Relaxed structures: Fm-3m DyH2(111) on I4/mcm Zr2Si(101)

7 cells of DyH2(111) on 3 of Zr2Si(101), with [1-21] along [010]; the film is strained by +4.6% and −0.7% in the plane and −0.5% along its normal. The learned potential PET-MAD placed the film on the substrate, for up to three pairs of terminations. DFT then relaxed up to 6 Å on each side of the interface, with the rest of the substrate held and the rest of the film rigid, and the same atoms of each slab alone.

The interface (28 Dy, 56 H, 18 Si and 36 Zr atoms), relaxed in r2SCAN+rVV10:
138
Lattice="-4.076 5.2154 0 -7.9719 -10.4308 0 0 0 38.4" pbc="T T F"
Zr -7.577 -7.269 7.643
Zr -6.278 -2.054 7.643
Zr -4.979 3.161 7.643
Si -11.626 -4.83 7.855
Si -6.252 -4.83 7.855
Si -4.953 0.385 7.855
Zr -8.925 -4.138 8.34
Zr -3.551 -4.138 8.34
Zr -2.252 1.077 8.34
Zr -10.18 -6.648 9.545
Zr -8.881 -1.433 9.545
Zr -3.507 -1.433 9.545
Si -7.495 -5.85 9.962
Si -6.197 -0.635 9.962
Si -0.822 -0.635 9.962
Zr -7.392 -8.639 10.322
Zr -6.093 -3.423 10.322
Zr -4.795 1.792 10.322
Zr -8.894 -4.087 11.637
Zr -3.52 -4.087 11.637
Zr -2.221 1.128 11.637
Si -8.8 -6.875 12.018
Si -7.501 -1.66 12.018
Si -2.127 -1.66 12.018
Zr -6.114 -6.1 12.403
Zr -4.815 -0.885 12.403
Zr -3.517 4.331 12.403
Zr -7.418 -8.672 13.669
Zr -6.117 -3.452 13.724
Zr -4.831 1.75 13.727
Si -8.804 -2.68 14.085
Si -3.438 -2.692 14.137
Si -2.134 2.506 14.067
Zr -8.695 -5.477 14.437
Zr -7.399 -0.266 14.488
Zr -2.047 -0.274 14.464
Zr -3.554 4.275 15.675
Zr -6.162 -6.11 15.768
Zr -4.867 -0.885 15.838
Si -10.122 -3.729 16.062
Si -3.425 1.488 16.147
Si -4.715 -3.717 16.154
Zr -8.72 -8.127 16.488
Zr -7.451 -2.898 16.588
Zr -6.121 2.325 16.637
Zr -8.756 -5.401 17.773
Si -11.421 -4.756 17.992
Zr -2.031 -0.201 18.004
Zr -7.482 -0.26 18.059
Zr -6.138 -7.509 18.375
Si -6.152 -4.737 18.35
Zr -4.612 -2.323 18.448
Zr -3.179 3.012 18.375
Si -4.741 0.593 18.476
H -7.591 -0.905 20.102
H -1.519 -0.269 20.099
H -10.115 -7.03 20.189
H -6.403 -8.264 20.282
H -4.262 -2.509 20.439
Dy -8.223 -3.029 20.748
Dy -2.039 -2.416 20.675
Dy -7.911 -6.691 20.945
Dy -11.301 -5.19 20.851
Dy -4.945 -4.61 20.988
Dy -2.792 1.334 21.007
Dy -5.558 -0.746 21.068
H -8.605 -8.724 21.617
H -5.627 -6.623 21.63
H -9.25 -4.962 21.571
H -7.075 -4.766 21.569
H -4.081 3.281 21.582
H -6.226 -2.732 21.677
H -3.392 -0.691 21.7
H -6.987 0.941 21.678
H -4.843 1.224 21.665
H -11.319 -5.215 23.128
H -8.417 -3.049 23.08
H -2.104 -2.289 23.095
H -7.812 -6.728 23.152
H -4.969 -4.5 23.207
H -2.721 1.44 23.209
H -5.555 -0.78 23.254
Dy -8.568 -8.733 23.877
Dy -5.647 -6.563 23.889
Dy -9.205 -5.02 23.882
Dy -6.324 -2.778 23.919
Dy -3.398 -0.603 23.925
Dy -6.93 0.948 23.917
Dy -4.06 3.205 23.87
H -9.906 -7.026 24.61
H -7.043 -4.823 24.586
H -10.509 -3.313 24.588
H -4.185 -2.58 24.601
H -7.636 -1.079 24.621
H -1.302 -0.323 24.599
H -4.771 1.165 24.598
H -8.544 -8.769 26.106
H -5.684 -6.534 26.106
H -9.152 -5.044 26.106
H -6.292 -2.809 26.106
H -3.432 -0.574 26.106
H -6.9 0.917 26.106
H -4.04 3.152 26.106
Dy -9.886 -7.052 26.837
Dy -7.026 -4.817 26.837
Dy -10.494 -3.327 26.837
Dy -4.166 -2.582 26.837
Dy -7.634 -1.092 26.837
Dy -1.306 -0.347 26.837
Dy -4.774 1.143 26.837
H -7.761 -6.823 27.59
H -11.229 -5.333 27.59
H -4.902 -4.588 27.59
H -8.369 -3.098 27.59
H -2.042 -2.353 27.59
H -5.51 -0.863 27.59
H -2.65 1.372 27.59
H -9.873 -7.067 29.139
H -7.013 -4.832 29.139
H -10.48 -3.342 29.139
H -4.152 -2.596 29.139
H -7.62 -1.106 29.139
H -1.293 -0.361 29.139
H -4.761 1.129 29.139
Dy -7.743 -6.841 29.783
Dy -11.211 -5.351 29.783
Dy -4.883 -4.606 29.783
Dy -8.351 -3.116 29.783
Dy -2.023 -2.371 29.783
Dy -5.491 -0.881 29.783
Dy -2.631 1.354 29.783
H -8.493 -8.829 30.693
H -5.633 -6.594 30.693
H -9.101 -5.104 30.693
H -6.242 -2.869 30.693
H -3.382 -0.634 30.693
H -6.85 0.856 30.693
H -3.99 3.091 30.693

The strained slab of Fm-3m DyH2(111) alone (28 Dy and 56 H atoms), relaxed in r2SCAN+rVV10:
84
Lattice="-4.076 5.2154 0 -7.9719 -10.4308 0 0 0 24" pbc="T T F"
H -6.483 -8.447 6.746
H -9.951 -6.957 6.746
H -7.091 -4.721 6.746
H -4.231 -2.486 6.746
H -7.699 -0.996 6.746
H -1.371 -0.251 6.746
H -4.839 1.239 6.746
Dy -7.834 -6.719 7.67
Dy -11.302 -5.229 7.67
Dy -4.974 -4.484 7.67
Dy -8.442 -2.994 7.67
Dy -2.114 -2.249 7.67
Dy -5.582 -0.759 7.67
Dy -2.722 1.477 7.67
H -8.562 -8.735 8.255
H -5.702 -6.5 8.255
H -9.17 -5.009 8.255
H -6.31 -2.775 8.255
H -3.45 -0.539 8.255
H -6.918 0.951 8.255
H -4.058 3.186 8.255
H -7.815 -6.744 9.815
H -11.283 -5.254 9.815
H -4.955 -4.509 9.815
H -8.423 -3.019 9.815
H -2.095 -2.274 9.815
H -5.563 -0.784 9.815
H -2.703 1.452 9.815
Dy -8.544 -8.759 10.526
Dy -5.684 -6.524 10.526
Dy -9.152 -5.034 10.526
Dy -6.292 -2.799 10.526
Dy -3.432 -0.564 10.526
Dy -6.9 0.926 10.526
Dy -4.04 3.161 10.526
H -9.885 -7.044 11.275
H -7.025 -4.809 11.275
H -10.493 -3.319 11.275
H -4.165 -2.574 11.275
H -7.633 -1.084 11.275
H -1.305 -0.338 11.275
H -4.773 1.152 11.275
H -8.537 -8.768 12.757
H -5.677 -6.533 12.757
H -9.145 -5.043 12.757
H -6.285 -2.808 12.757
H -3.425 -0.573 12.757
H -6.893 0.918 12.757
H -4.033 3.153 12.757
Dy -9.879 -7.051 13.489
Dy -7.019 -4.816 13.489
Dy -10.487 -3.326 13.489
Dy -4.159 -2.581 13.489
Dy -7.627 -1.091 13.489
Dy -1.299 -0.346 13.489
Dy -4.767 1.144 13.489
H -7.755 -6.822 14.242
H -11.223 -5.332 14.242
H -4.895 -4.587 14.242
H -8.363 -3.097 14.242
H -2.035 -2.352 14.242
H -5.503 -0.862 14.242
H -2.643 1.373 14.242
H -9.866 -7.066 15.79
H -7.006 -4.831 15.79
H -10.474 -3.341 15.79
H -4.146 -2.595 15.79
H -7.614 -1.105 15.79
H -1.286 -0.36 15.79
H -4.754 1.13 15.79
Dy -7.736 -6.84 16.434
Dy -11.204 -5.35 16.434
Dy -4.876 -4.605 16.434
Dy -8.344 -3.115 16.434
Dy -2.016 -2.37 16.434
Dy -5.484 -0.88 16.434
Dy -2.624 1.355 16.434
H -8.487 -8.829 17.345
H -5.627 -6.593 17.345
H -9.095 -5.103 17.345
H -6.235 -2.868 17.345
H -3.375 -0.633 17.345
H -6.843 0.857 17.345
H -3.983 3.092 17.345
